Relaxed surfaces of Pd4Pb (I4/m)

Miller indices refer to the conventional cell with roughly a = 6.3 Å, c = 4.1 Å. A slab's termination, or an adsorbate's site, needn't be the most stable one. Unless it was free, the lattice is the bulk crystal's, which may come from another functional.

A (121) slab (4 Pb and 16 Pd atoms), relaxed in r2SCAN:
20
Lattice="4.9169 0 0 -2.3434 7.1621 0 0 0 21.4468" pbc="T T F"
Pb 4.055 1.333 7.111
Pd 1.62 2.787 7.261
Pd -0.832 4.222 7.306
Pd 1.666 5.61 7.266
Pd -0.776 7.038 7.294
Pd 0.873 7.145 9.532
Pd 0.821 1.375 9.557
Pd 3.282 2.788 9.584
Pb 0.854 4.247 9.577
Pd -1.594 5.698 9.557
Pd 2.493 1.457 11.862
Pd 0.036 2.87 11.89
Pd 2.558 4.262 11.915
Pd 0.108 5.71 11.89
Pb -2.34 7.161 11.87
Pd 1.69 0.023 14.141
Pd 4.155 1.458 14.185
Pd -0.71 4.369 14.153
Pd 1.766 5.797 14.181
Pb 1.719 2.912 14.336

A (121) slab with H added as an adsorbate (1 H, 8 Pb and 32 Pd atoms), relaxed in r2SCAN with the first 20 atoms held:
41
Lattice="2.5735 7.1621 0 -9.8338 0 0 0 0 21.4468" pbc="T T F"
Pb -5.778 1.333 5.861
Pb -0.861 1.333 5.861
Pd -8.214 2.787 6.011
Pd -3.297 2.787 6.011
Pd -3.251 5.61 6.016
Pd 1.666 5.61 6.016
Pd -5.693 7.038 6.044
Pd -0.776 7.038 6.044
Pd -5.749 4.222 6.056
Pd -0.832 4.222 6.056
Pd -9.012 1.375 8.307
Pd -4.095 1.375 8.307
Pd -6.552 2.788 8.334
Pd -1.635 2.788 8.334
Pb -4.063 4.247 8.327
Pb 0.854 4.247 8.327
Pd -6.511 5.698 8.307
Pd -1.594 5.698 8.307
Pd -4.044 7.145 8.282
Pd 0.873 7.145 8.282
Pb -4.917 0 10.624
Pb -0.004 0.002 10.614
Pd -7.346 1.46 10.615
Pd -2.43 1.465 10.621
Pd -4.883 2.873 10.64
Pd -4.808 5.717 10.647
Pd 0.102 5.703 10.643
Pd 0.031 2.873 10.654
Pd -7.28 4.262 10.662
Pd -2.367 4.268 10.661
Pd -8.156 0.02 12.889
Pd -3.204 0.031 12.907
Pd -5.694 1.457 12.936
Pd -0.76 1.453 12.933
Pd -5.629 4.368 12.903
Pd -0.717 4.351 12.938
Pd 1.789 5.788 12.923
Pd -3.172 5.781 12.97
Pb -8.11 2.905 13.088
Pb -3.211 2.9 13.083
H -1.506 5.835 13.694

A (121) slab with H added as an adsorbate (1 H, 8 Pb and 32 Pd atoms), relaxed in r2SCAN with the first 20 atoms held:
41
Lattice="2.5735 7.1621 0 -9.8338 0 0 0 0 21.4468" pbc="T T F"
Pb -5.778 1.333 5.861
Pb -0.861 1.333 5.861
Pd -8.214 2.787 6.011
Pd -3.297 2.787 6.011
Pd -3.251 5.61 6.016
Pd 1.666 5.61 6.016
Pd -5.693 7.038 6.044
Pd -0.776 7.038 6.044
Pd -5.749 4.222 6.056
Pd -0.832 4.222 6.056
Pd -9.012 1.375 8.307
Pd -4.095 1.375 8.307
Pd -6.552 2.788 8.334
Pd -1.635 2.788 8.334
Pb -4.063 4.247 8.327
Pb 0.854 4.247 8.327
Pd -6.511 5.698 8.307
Pd -1.594 5.698 8.307
Pd -4.044 7.145 8.282
Pd 0.873 7.145 8.282
Pb -4.92 -0.001 10.611
Pb -0.006 0.009 10.617
Pd -7.345 1.467 10.609
Pd -2.44 1.473 10.621
Pd -4.882 2.876 10.64
Pd 0.036 2.876 10.636
Pd -4.811 5.716 10.634
Pd 0.11 5.721 10.645
Pd -7.276 4.274 10.664
Pd -2.36 4.265 10.675
Pd -8.146 0.024 12.876
Pd -3.234 0.06 12.924
Pd -5.671 1.461 12.923
Pd -0.756 1.481 12.922
Pd -5.624 4.378 12.902
Pd -0.695 4.377 12.936
Pd -3.165 5.801 12.924
Pd 1.79 5.791 12.989
Pb -8.102 2.903 13.081
Pb -3.198 2.935 13.103
H 0.115 5.81 13.71

A (121) slab with S added as an adsorbate (8 Pb, 32 Pd and 1 S atoms), relaxed in r2SCAN with the first 20 atoms held:
41
Lattice="2.5735 7.1621 0 -9.8338 0 0 0 0 21.4468" pbc="T T F"
Pb -5.778 1.333 5.861
Pb -0.861 1.333 5.861
Pd -8.214 2.787 6.011
Pd -3.297 2.787 6.011
Pd -3.251 5.61 6.016
Pd 1.666 5.61 6.016
Pd -5.693 7.038 6.044
Pd -0.776 7.038 6.044
Pd -5.749 4.222 6.056
Pd -0.832 4.222 6.056
Pd -9.012 1.375 8.307
Pd -4.095 1.375 8.307
Pd -6.552 2.788 8.334
Pd -1.635 2.788 8.334
Pb -4.063 4.247 8.327
Pb 0.854 4.247 8.327
Pd -6.511 5.698 8.307
Pd -1.594 5.698 8.307
Pd -4.044 7.145 8.282
Pd 0.873 7.145 8.282
Pd -7.354 1.458 10.614
Pd -2.427 1.466 10.623
Pd -4.885 2.874 10.632
Pb -2.342 7.159 10.618
Pb 2.568 7.161 10.617
Pd 0.035 2.886 10.66
Pd -7.278 4.261 10.658
Pd -2.359 4.276 10.669
Pd -4.797 5.715 10.662
Pd 0.097 5.711 10.655
Pd -8.161 0.01 12.895
Pd -3.139 0.093 12.936
Pd -5.691 1.419 12.936
Pd -0.714 1.466 12.924
Pd -5.641 4.351 12.905
Pd 1.804 5.787 12.94
Pd -0.679 4.313 12.971
Pd -3.205 5.762 13.007
Pb -8.078 2.893 13.097
Pb -3.227 2.887 13.052
S -1.452 5.867 14.487

A (121) slab with S added as an adsorbate (8 Pb, 32 Pd and 1 S atoms), relaxed in r2SCAN with the first 20 atoms held:
41
Lattice="2.5735 7.1621 0 -9.8338 0 0 0 0 21.4468" pbc="T T F"
Pb -5.778 1.333 5.861
Pb -0.861 1.333 5.861
Pd -8.214 2.787 6.011
Pd -3.297 2.787 6.011
Pd -3.251 5.61 6.016
Pd 1.666 5.61 6.016
Pd -5.693 7.038 6.044
Pd -0.776 7.038 6.044
Pd -5.749 4.222 6.056
Pd -0.832 4.222 6.056
Pd -9.012 1.375 8.307
Pd -4.095 1.375 8.307
Pd -6.552 2.788 8.334
Pd -1.635 2.788 8.334
Pb -4.063 4.247 8.327
Pb 0.854 4.247 8.327
Pd -6.511 5.698 8.307
Pd -1.594 5.698 8.307
Pd -4.044 7.145 8.282
Pd 0.873 7.145 8.282
Pb -0.004 0.001 10.618
Pd -7.339 1.457 10.603
Pd -2.457 1.476 10.614
Pd -4.883 2.875 10.639
Pd 0.039 2.879 10.643
Pd -4.79 5.71 10.631
Pd 0.118 5.715 10.645
Pb -2.338 7.151 10.61
Pd -7.26 4.281 10.679
Pd -2.348 4.251 10.675
Pd -3.202 0.123 12.926
Pd -5.659 1.453 12.931
Pd -0.729 1.458 12.908
Pd -5.583 4.364 12.902
Pd -3.137 5.799 12.935
Pd -5.551 7.159 12.875
Pd -0.679 4.341 12.977
Pb -8.064 2.847 13.069
Pb -3.179 2.953 13.11
Pd 1.837 5.735 13.057
S 0.077 5.865 14.53

A (121) slab with S added as an adsorbate (8 Pb, 32 Pd and 1 S atoms), relaxed in r2SCAN with the first 20 atoms held:
41
Lattice="2.5735 7.1621 0 -9.8338 0 0 0 0 21.4468" pbc="T T F"
Pb -5.778 1.333 5.861
Pb -0.861 1.333 5.861
Pd -8.214 2.787 6.011
Pd -3.297 2.787 6.011
Pd -3.251 5.61 6.016
Pd 1.666 5.61 6.016
Pd -5.693 7.038 6.044
Pd -0.776 7.038 6.044
Pd -5.749 4.222 6.056
Pd -0.832 4.222 6.056
Pd -9.012 1.375 8.307
Pd -4.095 1.375 8.307
Pd -6.552 2.788 8.334
Pd -1.635 2.788 8.334
Pb -4.063 4.247 8.327
Pb 0.854 4.247 8.327
Pd -6.511 5.698 8.307
Pd -1.594 5.698 8.307
Pd -4.044 7.145 8.282
Pd 0.873 7.145 8.282
Pb -4.922 0.003 10.611
Pb -0.005 0.004 10.616
Pd -7.347 1.445 10.622
Pd -2.421 1.465 10.632
Pd -4.892 2.878 10.639
Pd 0.099 5.696 10.641
Pd 0.03 2.854 10.668
Pd -7.293 4.277 10.657
Pd -2.377 4.261 10.658
Pd -4.828 5.723 10.654
Pd -3.288 0.021 12.894
Pd -5.677 1.475 12.929
Pd -5.637 4.375 12.91
Pd -0.774 4.356 12.898
Pd -3.164 5.81 12.924
Pd -8.131 0.054 12.99
Pd 1.66 5.741 12.968
Pd -0.801 1.472 13.057
Pb -8.112 2.932 13.077
Pb -3.234 2.928 13.098
S -7.232 7.045 14.552

A (121) slab (8 Pb and 32 Pd atoms), relaxed in HSE06+D4 with the first 20 atoms held:
40
Lattice="2.5735 7.1621 0 -9.8338 0 0 0 0 21.4468" pbc="T T F"
Pb -5.778 1.333 5.861
Pb -0.861 1.333 5.861
Pd -8.214 2.787 6.011
Pd -3.297 2.787 6.011
Pd -3.251 5.61 6.016
Pd 1.666 5.61 6.016
Pd -5.693 7.038 6.044
Pd -0.776 7.038 6.044
Pd -5.749 4.222 6.056
Pd -0.832 4.222 6.056
Pd -9.012 1.375 8.307
Pd -4.095 1.375 8.307
Pd -6.552 2.788 8.334
Pd -1.635 2.788 8.334
Pb -4.063 4.247 8.327
Pb 0.854 4.247 8.327
Pd -6.511 5.698 8.307
Pd -1.594 5.698 8.307
Pd -4.044 7.145 8.282
Pd 0.873 7.145 8.282
Pb -4.963 0.014 10.571
Pb -0.046 0.014 10.571
Pd -7.383 1.46 10.572
Pd -2.467 1.46 10.572
Pd -4.922 2.875 10.591
Pd -0.005 2.875 10.591
Pd -7.324 4.3 10.6
Pd -2.407 4.3 10.6
Pd -4.854 5.735 10.59
Pd 0.063 5.735 10.59
Pd -8.226 0.069 12.819
Pd -3.309 0.069 12.819
Pd -5.689 4.377 12.844
Pd -0.772 4.377 12.844
Pd -5.744 1.497 12.876
Pd -0.827 1.497 12.876
Pb -8.174 2.946 12.912
Pb -3.258 2.946 12.912
Pd -3.21 5.815 12.858
Pd 1.707 5.815 12.858

A (121) slab with H added as an adsorbate (1 H, 8 Pb and 32 Pd atoms), relaxed in HSE06+D4 with the first 20 atoms held:
41
Lattice="2.5735 7.1621 0 -9.8338 0 0 0 0 21.4468" pbc="T T F"
Pb -5.778 1.333 5.861
Pb -0.861 1.333 5.861
Pd -8.214 2.787 6.011
Pd -3.297 2.787 6.011
Pd -3.251 5.61 6.016
Pd 1.666 5.61 6.016
Pd -5.693 7.038 6.044
Pd -0.776 7.038 6.044
Pd -5.749 4.222 6.056
Pd -0.832 4.222 6.056
Pd -9.012 1.375 8.307
Pd -4.095 1.375 8.307
Pd -6.552 2.788 8.334
Pd -1.635 2.788 8.334
Pb -4.063 4.247 8.327
Pb 0.854 4.247 8.327
Pd -6.511 5.698 8.307
Pd -1.594 5.698 8.307
Pd -4.044 7.145 8.282
Pd 0.873 7.145 8.282
Pb -4.952 0.006 10.571
Pb -0.04 0.001 10.57
Pd -7.375 1.448 10.573
Pd -2.46 1.457 10.577
Pd -4.912 2.87 10.589
Pd 0.003 2.862 10.599
Pd -7.313 4.285 10.598
Pd -2.399 4.293 10.601
Pd -4.839 5.73 10.591
Pd 0.073 5.712 10.589
Pd -8.215 0.04 12.815
Pd -3.276 0.035 12.819
Pd -5.68 4.353 12.839
Pd -5.729 1.469 12.871
Pd -0.811 1.465 12.865
Pb -8.155 2.908 12.913
Pb -3.257 2.911 12.916
Pd -0.771 4.333 12.87
Pd -3.21 5.77 12.889
Pd 1.731 5.775 12.855
H -1.544 5.823 13.563

A (121) slab with H added as an adsorbate (1 H, 8 Pb and 32 Pd atoms), relaxed in HSE06+D4 with the first 20 atoms held:
41
Lattice="2.5735 7.1621 0 -9.8338 0 0 0 0 21.4468" pbc="T T F"
Pb -5.778 1.333 5.861
Pb -0.861 1.333 5.861
Pd -8.214 2.787 6.011
Pd -3.297 2.787 6.011
Pd -3.251 5.61 6.016
Pd 1.666 5.61 6.016
Pd -5.693 7.038 6.044
Pd -0.776 7.038 6.044
Pd -5.749 4.222 6.056
Pd -0.832 4.222 6.056
Pd -9.012 1.375 8.307
Pd -4.095 1.375 8.307
Pd -6.552 2.788 8.334
Pd -1.635 2.788 8.334
Pb -4.063 4.247 8.327
Pb 0.854 4.247 8.327
Pd -6.511 5.698 8.307
Pd -1.594 5.698 8.307
Pd -4.044 7.145 8.282
Pd 0.873 7.145 8.282
Pb -0.044 0.008 10.566
Pd -7.378 1.454 10.562
Pd -2.474 1.458 10.575
Pd -4.915 2.869 10.587
Pd 0.004 2.859 10.587
Pd -7.304 4.295 10.599
Pd -2.396 4.289 10.609
Pd -4.839 5.728 10.587
Pd 0.077 5.725 10.603
Pb -2.381 7.161 10.564
Pd -8.216 0.042 12.803
Pd -5.678 4.36 12.846
Pd -3.312 0.067 12.853
Pd -5.729 1.474 12.853
Pd -0.823 1.479 12.863
Pb -8.161 2.908 12.91
Pb -3.256 2.936 12.911
Pd -0.744 4.347 12.876
Pd -3.205 5.785 12.862
Pd 1.727 5.773 12.902
H 0.056 5.809 13.534

A (121) slab with S added as an adsorbate (8 Pb, 32 Pd and 1 S atoms), relaxed in HSE06+D4 with the first 20 atoms held:
41
Lattice="2.5735 7.1621 0 -9.8338 0 0 0 0 21.4468" pbc="T T F"
Pb -5.778 1.333 5.861
Pb -0.861 1.333 5.861
Pd -8.214 2.787 6.011
Pd -3.297 2.787 6.011
Pd -3.251 5.61 6.016
Pd 1.666 5.61 6.016
Pd -5.693 7.038 6.044
Pd -0.776 7.038 6.044
Pd -5.749 4.222 6.056
Pd -0.832 4.222 6.056
Pd -9.012 1.375 8.307
Pd -4.095 1.375 8.307
Pd -6.552 2.788 8.334
Pd -1.635 2.788 8.334
Pb -4.063 4.247 8.327
Pb 0.854 4.247 8.327
Pd -6.511 5.698 8.307
Pd -1.594 5.698 8.307
Pd -4.044 7.145 8.282
Pd 0.873 7.145 8.282
Pd -7.381 1.438 10.58
Pd -2.453 1.457 10.579
Pd -4.92 2.867 10.589
Pd 0.004 2.876 10.611
Pd -7.309 4.279 10.6
Pd -2.395 4.298 10.605
Pd -4.838 5.723 10.616
Pd 0.074 5.719 10.601
Pb -2.38 7.161 10.569
Pb 2.532 7.159 10.589
Pd -8.22 0.016 12.843
Pd -3.217 0.101 12.842
Pd -5.728 1.414 12.902
Pd -0.776 1.479 12.873
Pb -8.124 2.885 12.934
Pb -3.279 2.888 12.89
Pd -5.699 4.331 12.854
Pd -0.741 4.312 12.898
Pd -3.247 5.733 12.928
Pd 1.734 5.763 12.892
S -1.498 5.873 14.362
